Relaxed surfaces of ZrCaNi2As2 (P-3m1)

Miller indices refer to the conventional cell with roughly a = 4.0 Å, c = 7.7 Å. A slab's termination, or an adsorbate's site, needn't be the most stable one. Unless it was free, the lattice is the bulk crystal's, which may come from another functional.

A (11-22) slab (12 As, 6 Ca, 12 Ni and 6 Zr atoms), relaxed in r2SCAN:
36
Lattice="6.8703 0 0 0 8.6689 0 0 0 25.5048" pbc="T T F"
As 2.434 5.633 7.646
Ca 3.574 2.871 8.273
Ni 4.564 6.363 8.409
Zr 0.27 6.839 8.569
As 4.848 0.002 8.671
Ni 2.668 7.907 9.132
Ni 1.201 4.451 9.304
As 5.77 4.509 9.319
Ca 6.85 1.652 10.089
Zr 3.296 5.764 10.433
Ni 5.595 7.371 10.636
As 2.268 3.261 10.976
As 1.112 7.7 10.985
Ni 4.591 3.544 11.087
Ca 3.503 0.655 11.738
Zr 0.026 5.063 11.918
Ni 2.25 6.579 12.652
As 4.605 6.706 12.719
As 5.7 2.465 12.786
Ni 1.185 2.592 12.852
Zr 3.409 4.107 13.587
Ca 6.802 8.516 13.767
Ni 5.715 5.626 14.418
As 2.323 1.471 14.52
As 1.167 5.91 14.529
Ni 4.711 1.8 14.869
Zr 0.139 3.406 15.072
Ca 3.455 7.518 15.415
Ni 2.234 4.72 16.201
As 4.536 4.662 16.186
Ni 0.767 1.264 16.373
As 5.457 0.5 16.833
Zr 3.165 2.332 16.936
Ni 5.742 2.808 17.096
Ca 6.732 6.299 17.231
As 1.001 3.538 17.859

A (01-14) slab (14 As, 7 Ca, 14 Ni and 7 Zr atoms), relaxed in r2SCAN:
42
Lattice="3.9665 0 0 0 15.755 0 0 0 26.7894" pbc="T T F"
As 0 2.541 8.223
Ca 0 7.806 8.524
Zr 0 15.377 8.52
Ni 1.983 1.291 8.638
As 0 12.663 8.774
Ni 0 4.734 9.067
Ni 1.983 13.872 9.223
As 1.983 5.925 9.364
Ca 1.983 10.945 10.109
Zr 1.983 3.296 10.214
Ni 0 1.33 10.505
As 1.983 0.006 10.603
Ni 1.983 7.86 10.665
As 0 8.894 11.23
Zr 0 6.006 11.657
Ca 0 13.793 11.725
As 0 3.047 12.254
Ni 1.983 4.214 12.603
Ni 0 10.735 12.608
As 1.983 11.833 12.991
Ca 1.983 1.11 13.395
Zr 1.983 8.988 13.395
As 1.983 6.142 13.799
Ni 0 7.24 14.182
Ni 1.983 13.761 14.187
As 0 14.929 14.535
Ca 0 4.182 15.065
Zr 0 11.969 15.132
As 0 9.082 15.559
Ni 1.983 10.115 16.125
As 1.983 2.215 16.187
Ni 0 0.891 16.285
Zr 1.983 14.679 16.576
Ca 1.983 7.03 16.68
As 1.983 12.051 17.426
Ni 1.983 4.104 17.567
Ni 0 13.241 17.723
As 0 5.312 18.015
Ni 1.983 0.929 18.152
Zr 0 2.598 18.27
Ca 0 10.169 18.265
As 0 15.435 18.566

A (11-20) slab (12 As, 6 Ca, 12 Ni and 6 Zr atoms), relaxed in r2SCAN:
36
Lattice="6.8703 0 0 0 7.7082 0 0 0 24.9364" pbc="T T F"
As 4.74 1.584 7.332
As 2.131 6.124 7.332
Ca 0 3.854 7.476
Ni 2.511 0.882 7.634
Ni 4.359 6.826 7.634
Zr 0 0 7.938
Ca 3.435 3.854 9.16
As 1.228 1.936 9.41
As 5.643 5.772 9.41
Ni 5.755 1.72 9.509
Ni 1.116 5.988 9.509
Zr 3.435 0 9.776
Ni 2.289 1.677 11.445
Ca 0 3.854 11.448
Ni 4.582 6.031 11.445
Zr 0 0 11.519
As 4.608 1.885 11.493
As 2.262 5.823 11.493
Zr 3.435 0 13.418
As 1.173 1.885 13.444
As 5.697 5.823 13.444
Ni 5.724 1.677 13.491
Ca 3.435 3.854 13.488
Ni 1.146 6.031 13.491
Zr 0 0 15.16
Ni 2.32 1.72 15.428
Ni 4.551 5.988 15.428
As 4.663 1.936 15.527
As 2.207 5.772 15.527
Ca 0 3.854 15.776
Zr 3.435 0 16.998
Ni 5.946 0.882 17.302
Ni 0.924 6.826 17.302
Ca 3.435 3.854 17.46
As 1.304 1.584 17.605
As 5.566 6.124 17.605

A (01-11) slab (20 As, 10 Ca, 20 Ni and 10 Zr atoms), relaxed in r2SCAN:
60
Lattice="3.9665 0 0 0 16.8781 0 0 0 30.7083" pbc="T T F"
Zr 0 0.221 8.007
Ni 1.983 1.926 8.07
As 0 2.93 8.606
Ni 0 9.542 8.668
Ca 1.983 5.143 8.994
As 1.983 10.733 9
Ca 0 13.078 9.137
As 0 7.297 9.249
As 1.983 15.412 9.165
Ni 1.983 8.323 9.973
Ni 0 16.238 10.226
Zr 1.983 1.408 10.514
Ni 0 3.428 10.876
Zr 0 9.965 11.051
Ni 1.983 11.838 11.085
As 1.983 4.002 11.878
Ca 0 6.355 12.112
As 0 12.531 12.111
Ca 1.983 14.77 12.253
As 0 0.188 12.37
As 1.983 8.615 12.496
Ni 1.983 0.86 13.297
Ni 0 9.234 13.538
Zr 0 2.779 13.661
Zr 1.983 11.263 13.889
Ni 1.983 4.757 14.041
Ni 0 13.157 14.316
As 0 5.364 15.032
As 1.983 13.865 15.224
Ca 1.983 7.715 15.354
Ca 0 16.154 15.354
As 1.983 1.565 15.484
As 0 10.066 15.676
Ni 0 2.274 16.392
Ni 1.983 10.673 16.667
Zr 1.983 4.168 16.819
Zr 0 12.652 17.047
Ni 0 6.196 17.17
Ni 1.983 14.57 17.411
As 1.983 6.815 18.212
As 0 15.242 18.339
Ca 1.983 0.66 18.456
As 0 2.9 18.597
Ca 0 9.075 18.596
As 1.983 11.428 18.831
Ni 1.983 3.593 19.624
Zr 0 5.466 19.658
Ni 0 12.002 19.833
Zr 1.983 14.023 20.195
Ni 0 16.071 20.482
Ni 1.983 7.107 20.735
As 1.983 0.019 21.543
As 0 8.134 21.459
Ca 0 2.353 21.572
As 1.983 4.698 21.709
Ca 1.983 10.287 21.715
Ni 0 5.888 22.04
As 0 12.5 22.103
Ni 1.983 13.504 22.638
Zr 0 15.209 22.702

A (0001) slab (8 As, 4 Ca, 8 Ni and 4 Zr atoms), relaxed in r2SCAN with the first 10 atoms held:
24
Lattice="3.9665 0 0 0 6.8703 0 0 0 30.4365" pbc="T T F"
Ni 0 2.29 12.973
Ni 1.983 5.725 12.973
As 1.983 1.145 13.186
As 0 4.58 13.186
Ca 0 0 15.218
Ca 1.983 3.435 15.218
As 0 2.29 17.25
As 1.983 5.725 17.25
Ni 1.983 1.145 17.464
Ni 0 4.58 17.464
Ca 0 0.075 7.846
As 1.983 5.695 9.493
Ni 1.983 1.146 9.696
As 0 2.318 9.653
Ni 0 4.601 9.779
Zr 1.983 3.444 11.355
Zr 0 6.862 11.396
Zr 1.983 3.443 19.041
Zr 0 6.861 19.082
Ni 0 2.289 20.74
Ni 1.983 5.705 20.657
As 1.983 1.117 20.784
As 0 4.61 20.944
Ca 1.983 3.36 22.59

A (10-12) slab (10 As, 5 Ca, 10 Ni and 5 Zr atoms), relaxed in r2SCAN:
30
Lattice="3.9665 0 0 0 10.3256 0 0 0 26.5561" pbc="T T F"
Ni 1.983 0.155 7.511
As 0 6.1 7.95
Ca 0 2.938 8.196
Zr 1.983 7.957 8.328
As 0 10.178 8.429
Ni 1.983 5.202 8.649
Ni 0 8.409 9.988
As 1.983 3.618 10.317
Ca 1.983 0.567 10.673
Zr 0 5.716 10.788
As 1.983 7.901 11.132
Ni 0 2.992 11.301
Ni 1.983 6.154 12.622
As 0 1.341 12.883
Zr 1.983 3.469 13.278
Ca 0 8.632 13.278
As 0 5.596 13.673
Ni 1.983 0.783 13.934
Ni 0 3.945 15.255
As 1.983 9.362 15.424
Zr 0 1.221 15.768
Ca 1.983 6.371 15.883
As 1.983 3.319 16.239
Ni 0 8.854 16.568
Ni 1.983 1.735 17.908
As 0 7.085 18.127
Zr 1.983 9.306 18.228
Ca 0 4 18.36
As 0 0.837 18.606
Ni 1.983 6.782 19.046

A (01-12) slab (10 As, 5 Ca, 10 Ni and 5 Zr atoms), relaxed in r2SCAN:
30
Lattice="3.9665 0 0 0 10.3256 0 0 0 26.2721" pbc="T T F"
As 1.983 5.336 7.512
Ca 0 3.068 7.929
Ni 0 9.976 7.975
As 1.983 0.722 8.25
Ni 0 6.216 8.236
Zr 1.983 8.096 8.299
Ni 1.983 1.947 10.239
As 0 7.4 10.203
Zr 0 10.324 10.482
Ca 1.983 5.112 10.562
Ni 1.983 8.352 10.845
As 0 2.834 11.029
As 1.983 9.761 12.646
Ni 0 4.198 12.893
Zr 1.983 2.286 13.136
Ca 0 7.448 13.136
Ni 0 0.374 13.379
As 1.983 5.136 13.626
As 0 1.737 15.243
Ni 1.983 6.545 15.427
Ca 1.983 9.785 15.71
Zr 0 4.573 15.79
Ni 1.983 2.624 16.033
As 0 7.496 16.069
As 1.983 3.85 18.022
Zr 1.983 6.8 17.973
Ni 0 8.681 18.037
Ca 0 1.503 18.343
Ni 0 4.921 18.297
As 1.983 9.561 18.761

A (11-21) slab (24 As, 12 Ca, 24 Ni and 12 Zr atoms), relaxed in r2SCAN:
72
Lattice="8.6689 0 0 3.2242 12.6157 0 0 0 26.5443" pbc="T T F"
Ca 3.709 1.325 7.635
As 6.389 0.239 8.007
As 3.804 6.587 8.01
Ni 5.206 4.77 8.419
As 5.036 11.841 8.428
Ni 11.387 11.353 8.559
As 7.495 5.463 8.691
Zr 4.164 9.151 8.672
Zr 6.924 2.751 8.867
Ni 6.026 7.26 8.851
Ni 0.415 1.043 9.022
Ca 1.701 4.578 9.283
Ca 7.75 10.721 9.29
As 4.289 3.12 9.869
Ni 2.674 7.368 9.943
As 10.419 9.506 9.882
Ni 5.349 1.05 10.023
Ni 4.595 10.838 10.606
Zr 4.974 5.877 10.692
As 5.858 8.762 10.747
Zr 10.839 12.331 10.723
As 8.649 2.456 10.893
Ni 7.471 4.461 10.862
Ca 8.448 7.368 11.125
Ca 2.506 1.033 11.239
Ni 9.517 10.323 11.843
Ni 3.547 4.027 11.877
As 2.426 6.089 11.853
As 8.331 12.338 11.872
Zr 3.232 8.885 12.326
Zr 5.959 2.557 12.36
Ni 8.387 1.113 12.745
Ni 5.616 7.472 12.668
As 6.722 5.405 12.836
As 4.003 11.661 12.768
Ca 6.633 10.323 13.217
Ca 9.392 4.075 13.327
As 9.302 8.994 13.708
Ni 4.413 0.67 13.8
As 3.353 2.738 13.777
Ni 10.409 6.926 13.877
Zr 4.124 5.514 14.218
Zr 10.066 11.842 14.184
As 7.694 2.061 14.672
Ni 6.508 4.076 14.701
As 4.93 8.31 14.691
Ni 3.809 10.372 14.668
Ca 1.626 0.75 15.305
Ca 7.576 7.03 15.419
Ni 8.554 9.938 15.683
As 7.376 11.943 15.651
Zr 5.186 2.067 15.822
As 1.498 5.637 15.797
Ni 2.761 3.561 15.938
Zr 2.382 8.522 15.852
Ni 7.452 0.733 16.521
Ni 4.682 7.031 16.601
As 5.606 4.893 16.662
As 3.067 11.279 16.675
Ca 8.275 3.678 17.255
Ca 5.654 9.821 17.261
Ni 3.716 0.74 17.522
Ni 9.999 7.139 17.693
Zr 9.101 11.648 17.678
Zr 3.191 5.248 17.873
As 8.53 8.936 17.853
Ni 4.638 3.046 17.985
As 2.32 2.558 18.117
Ni 10.819 9.629 18.125
As 6.412 1.544 18.538
As 3.552 7.812 18.534
Ca 0.422 0.458 18.91

A (0001) slab (4 As, 2 Ca, 4 Ni and 2 Zr atoms), relaxed in r2SCAN with the first 5 atoms held:
12
Lattice="3.9665 0 0 -1.9833 3.4351 0 0 0 28.4044" pbc="T T F"
Zr 0 0 11.364
Ni 0 2.29 12.973
As 1.983 1.145 13.186
Ca 0 0 15.218
As 0 2.29 17.25
Ca 0 0 7.634
Ni 1.983 1.145 9.565
As 0 2.29 9.565
Ni 1.983 1.145 17.742
Zr 0 0 19.093
As 1.983 1.145 20.682
Ni 0 2.29 20.857

A (12-31) slab (32 As, 16 Ca, 32 Ni and 16 Zr atoms), relaxed in r2SCAN:
96
Lattice="10.3256 0 0 -3.3881 15.8894 0 0 0 25.2626" pbc="T T F"
As 5.976 2.463 7.925
Ni 8 1.263 7.986
As -0.182 2.607 8.024
As -0.774 10.402 8.016
Ni 1.348 9.3 8.052
Zr -3.35 15.815 8.056
Ca 2.921 2.575 8.212
Ca 6.215 10.466 8.173
As 3.209 10.713 8.176
Ni 8.112 3.696 8.598
Ni 1.177 11.747 8.621
Ni 6.451 13.51 9.017
Zr 5.829 4.885 9.145
Zr -1.339 12.909 9.149
Ni 3.568 6.268 9.236
As 4.694 15.045 9.165
As 1.486 7.294 9.278
Ca -1.576 7.581 9.279
As 5.54 7.669 9.256
Ca 1.881 15.568 9.271
As -1.058 15.766 9.43
Ni 3.512 8.902 9.63
Ni 0.569 1.393 9.994
Ni 5.275 2.619 10.223
Ni -1.677 10.476 10.193
Zr 8.148 1.898 10.348
Zr 1.048 9.959 10.393
Ca 0.614 4.515 10.458
As 3.586 4.206 10.593
Ca 3.94 12.394 10.558
As 8.049 4.906 10.71
As 6.936 11.967 10.679
As 1.014 12.839 10.747
Ni 6.328 6.439 11.153
Ni -0.694 14.315 11.208
Ni 0.635 7.489 11.444
Zr 6.934 14.911 11.393
Ni 4.176 15.467 11.407
Zr 3.493 6.98 11.599
As 5.891 1.135 11.874
As -1.091 9.065 11.927
Ca 6.258 9.391 11.936
Ca 2.915 1.493 11.989
As 3.345 9.781 12.032
As -0.024 1.903 12.175
Ni 8.589 3.442 12.419
Ni 1.675 11.382 12.474
Zr 5.847 3.948 12.636
Zr -1.195 11.95 12.627
Ni 2.977 4.515 12.789
Ni 6.388 12.456 12.844
As 4.676 13.994 13.087
As 1.307 6.116 13.231
Ca 8.719 6.506 13.326
As 5.743 6.832 13.336
Ca 1.737 14.405 13.273
As -1.239 14.762 13.388
Zr 1.159 8.917 13.663
Ni 4.017 8.408 13.819
Ni 0.476 0.431 13.856
Zr 8.043 0.986 13.869
Ni 5.346 1.582 14.054
Ni -1.676 9.458 14.109
As 3.638 3.058 14.515
As 8.042 3.931 14.584
As 6.928 10.991 14.553
Ca 0.712 3.503 14.704
As 1.066 11.691 14.67
Ca 4.038 11.383 14.805
Zr 3.604 5.938 14.87
Zr 6.83 14 14.914
Ni -0.623 13.278 15.039
Ni 6.329 5.421 15.07
Ni 4.083 14.504 15.269
Ni 1.14 6.995 15.633
As 5.71 0.131 15.833
Ca 2.771 0.33 15.992
As -0.888 8.228 16.007
Ca 6.228 8.316 15.984
As 3.166 8.603 15.984
Ni 1.084 9.629 16.026
As -0.042 0.852 16.097
Zr 5.99 2.989 16.113
Zr -1.177 11.012 16.118
Ni 8.526 2.387 16.246
Ni 3.475 4.15 16.642
Ni 6.866 12.201 16.665
As 1.443 5.184 17.087
Ca 8.763 5.431 17.09
Ca 1.731 13.322 17.05
Zr 8.002 0.082 17.206
As 5.426 5.495 17.247
Ni 3.304 6.598 17.211
As 4.833 13.29 17.239
As -1.324 13.435 17.337
Ni 6.978 14.634 17.277

A (01-13) slab (20 As, 10 Ca, 20 Ni and 10 Zr atoms), relaxed in r2SCAN with the first 18 atoms held:
60
Lattice="7.9331 0 0 -1.9833 12.8693 0 0 0 25.3076" pbc="T T F"
Ni 0 10.989 11.199
Ni 3.967 10.989 11.199
Ca 0 7.81 11.625
Ca 3.967 7.81 11.625
Ni 0 4.631 12.052
Ni 3.967 4.631 12.052
As 1.983 5.676 12.566
As 5.95 5.676 12.566
Zr 1.983 2.751 12.654
Zr 5.95 2.751 12.654
As 0 12.695 12.741
As 3.967 12.695 12.741
Ni 0 0.87 13.256
Ni 3.967 0.87 13.256
Ca 1.983 10.561 13.683
Ca 5.95 10.561 13.683
Ni 1.983 7.382 14.109
Ni 5.95 7.382 14.109
Ca -0.005 1.847 7.654
Ni 1.98 12.03 8.118
As -0.108 12.797 8.49
As 4.068 12.795 8.495
As -0.037 7.216 8.593
As 4.003 7.228 8.596
Zr 0.227 9.988 8.734
Zr 3.736 9.988 8.734
Ni 5.953 8.527 8.943
Ni 5.947 11.342 8.913
Ni 1.979 8.185 9.233
Ca 2.004 5.197 9.545
Ca 5.934 5.232 9.552
Ni 1.982 1.866 9.839
Ni 5.95 1.863 9.84
As 3.968 2.942 10.441
As -0.003 3.042 10.364
Zr 3.963 0.071 10.629
Zr 0.002 0.226 10.785
As 5.95 9.916 10.761
As 1.983 9.884 10.874
As 0 8.487 14.434
Zr 3.965 5.275 14.522
As 3.967 8.455 14.547
Zr 0.004 5.431 14.679
As 3.97 2.459 14.943
As -0.002 2.56 14.867
Ni 1.985 3.636 15.469
Ni 5.95 3.638 15.468
Ca 1.962 0.305 15.763
Ca 5.966 0.269 15.756
Ni 0.005 10.186 16.075
Ni 3.969 7.029 16.395
Ni 3.964 9.844 16.365
Zr 1.757 8.383 16.574
Zr 6.18 8.383 16.574
As 5.914 11.143 16.711
As 2.02 11.155 16.715
As 2.091 5.574 16.818
As 5.849 5.575 16.812
Ni 0.003 6.341 17.189
Ca 3.971 3.654 17.653

A (01-14) slab (14 As, 7 Ca, 14 Ni and 7 Zr atoms), relaxed in r2SCAN with the first 17 atoms held:
42
Lattice="3.9665 0 0 0 15.755 0 0 0 27.6274" pbc="T T F"
Ni 0 4.782 11.709
Ni 1.983 13.969 11.714
As 1.983 5.885 12.083
Zr 1.983 2.996 12.552
Ca 1.983 10.873 12.552
As 1.983 0.107 13.021
Ni 0 1.21 13.395
Ni 1.983 7.777 13.39
As 0 8.881 13.764
Zr 0 5.992 14.233
Ca 0 13.869 14.233
As 0 3.103 14.701
Ni 1.983 4.206 15.075
Ni 0 10.773 15.071
As 1.983 11.876 15.445
Ca 1.983 1.11 15.913
Zr 1.983 8.988 15.913
Ca 0 1.429 7.719
As 1.983 15.374 8.776
Ca 1.983 4.785 9.319
Ni 0 14.165 9.251
Zr 1.983 12.463 9.374
As 1.983 9.74 9.611
Ni 1.983 1.756 9.862
Ni 0 10.895 10.108
As 0 2.925 10.316
Ca 0 7.962 10.923
Zr 0 0.237 11.028
As 0 12.902 11.298
As 1.983 6.123 16.342
Ni 0 7.115 16.828
As 0 14.922 17.054
Ni 1.983 13.615 17.166
Zr 0 11.633 17.484
Ca 0 4.126 17.639
As 0 8.999 18.069
Ni 0 1.066 18.406
Ni 1.983 10.211 18.558
As 1.983 2.277 18.795
Ni 0 13.668 19.036
Zr 1.983 15.333 19.141
As 1.983 12.417 19.456
